Relaxed structures: Mg7CuO8

One point defect at a time was put into Mg7CuO8: Mg vacancy (site 1 of 4); Mg vacancy (site 3 of 4). The perfect cell has 32 atoms. Its lattice was held, and the atoms relaxed.

Mg7CuO8 (P4/mmm), relaxed in r2SCAN (our DFT code):
{"group": "P4/mmm", "cell": {"a": 4.194, "c": 8.44}, "sites": [["Cu", "1a", 0, 0, 0], ["Mg", "1b", 0, 0, 0.5], ["Mg", "1c", 0.5, 0.5, 0], ["Mg", "1d", 0.5, 0.5, 0.5], ["Mg", "4i", 0, 0.5, 0.2491], ["O", "2e", 0, 0.5, 0.5], ["O", "2f", 0, 0.5, 0], ["O", "2g", 0, 0, 0.2535], ["O", "2h", 0.5, 0.5, 0.2486]]}

Mg7CuO8 (P4/mmm), relaxed in PBEsol (Quantum ESPRESSO):
{"group": "P4/mmm", "cell": {"a": 4.203, "c": 8.444}, "sites": [["Cu", "1a", 0, 0, 0], ["Mg", "1b", 0, 0, 0.5], ["Mg", "1c", 0.5, 0.5, 0], ["Mg", "1d", 0.5, 0.5, 0.5], ["Mg", "4i", 0, 0.5, 0.2485], ["O", "2e", 0, 0.5, 0.5], ["O", "2f", 0, 0.5, 0], ["O", "2g", 0, 0, 0.2525], ["O", "2h", 0.5, 0.5, 0.2487]]}

Mg7CuO8 (P4/mmm), relaxed in LDA (our DFT code):
{"group": "P4/mmm", "cell": {"a": 4.15, "c": 8.323}, "sites": [["Cu", "1a", 0, 0, 0], ["Mg", "1b", 0, 0, 0.5], ["Mg", "1c", 0.5, 0.5, 0], ["Mg", "1d", 0.5, 0.5, 0.5], ["Mg", "4i", 0, 0.5, 0.2485], ["O", "2e", 0, 0.5, 0.5], ["O", "2f", 0, 0.5, 0], ["O", "2g", 0, 0, 0.252], ["O", "2h", 0.5, 0.5, 0.2488]]}

A neutral Mg vacancy (site 1 of 4) in Mg7CuO8 (P4/mmm), 32-atom cell, relaxed in r2SCAN (our DFT code):
{"group": "I-42m", "cell": {"a": 5.931, "c": 16.881}, "sites": [["Cu", "4e", 0, 0, 0.2524], ["Mg", "2b", 0, 0, 0.5], ["Mg", "4c", 0, 0.5, 0], ["Mg", "4d", 0, 0.5, 0.25], ["Mg", "8i", 0.2431, 0.2431, 0.1203], ["Mg", "8i", 0.2475, 0.2475, 0.8793], ["O", "4e", 0, 0, 0.1417], ["O", "4e", 0, 0, 0.3653], ["O", "8h", 0, 0.5, 0.1265], ["O", "8i", 0.2226, 0.2226, 0.2509], ["O", "8i", 0.2374, 0.2374, 0.5]]}

A neutral Mg vacancy (site 1 of 4) in Mg7CuO8 (P4/mmm), 32-atom cell, relaxed in PBEsol (Quantum ESPRESSO):
{"group": "I-42m", "cell": {"a": 5.944, "c": 16.888}, "sites": [["Cu", "4e", 0, 0, 0.2524], ["Mg", "2b", 0, 0, 0.5], ["Mg", "4c", 0, 0.5, 0], ["Mg", "4d", 0, 0.5, 0.25], ["Mg", "8i", 0.2434, 0.2434, 0.1205], ["Mg", "8i", 0.2473, 0.2473, 0.8792], ["O", "4e", 0, 0, 0.1416], ["O", "4e", 0, 0, 0.3652], ["O", "8h", 0, 0.5, 0.1265], ["O", "8i", 0.2229, 0.2229, 0.2509], ["O", "8i", 0.2377, 0.2377, 0.5]]}

A neutral Mg vacancy (site 1 of 4) in Mg7CuO8 (P4/mmm), 32-atom cell, relaxed in LDA (our DFT code):
{"group": "I-42m", "cell": {"a": 5.869, "c": 16.646}, "sites": [["Cu", "4e", 0, 0, 0.2526], ["Mg", "2b", 0, 0, 0.5], ["Mg", "4c", 0, 0.5, 0], ["Mg", "4d", 0, 0.5, 0.25], ["Mg", "8i", 0.2435, 0.2435, 0.1206], ["Mg", "8i", 0.2469, 0.2469, 0.8792], ["O", "4e", 0, 0, 0.1416], ["O", "4e", 0, 0, 0.3655], ["O", "8h", 0, 0.5, 0.1265], ["O", "8i", 0.2237, 0.2237, 0.2509], ["O", "8i", 0.2378, 0.2378, 0.5]]}

A neutral Mg vacancy (site 3 of 4) in Mg7CuO8 (P4/mmm), 32-atom cell, relaxed in r2SCAN (our DFT code):
{"group": "I422", "cell": {"a": 5.931, "c": 16.881}, "sites": [["Cu", "4d", 0, 0.5, 0.25], ["Mg", "2a", 0, 0, 0], ["Mg", "4c", 0, 0.5, 0], ["Mg", "4e", 0, 0, 0.2473], ["Mg", "16k", 0.2415, 0.2449, 0.3788], ["O", "4e", 0, 0, 0.1278], ["O", "4e", 0, 0, 0.3649], ["O", "8f", 0, 0.5, 0.1343], ["O", "8g", 0.2391, 0.2391, 0], ["O", "8j", 0.2219, 0.2781, 0.25]]}

A neutral Mg vacancy (site 3 of 4) in Mg7CuO8 (P4/mmm), 32-atom cell, relaxed in PBEsol (Quantum ESPRESSO):
{"group": "I422", "cell": {"a": 5.944, "c": 16.888}, "sites": [["Cu", "4d", 0, 0.5, 0.25], ["Mg", "2a", 0, 0, 0], ["Mg", "4c", 0, 0.5, 0], ["Mg", "4e", 0, 0, 0.2473], ["Mg", "16k", 0.2417, 0.2448, 0.3785], ["O", "4e", 0, 0, 0.1276], ["O", "4e", 0, 0, 0.3651], ["O", "8f", 0, 0.5, 0.1343], ["O", "8g", 0.2394, 0.2394, 0], ["O", "8j", 0.2226, 0.2774, 0.25]]}
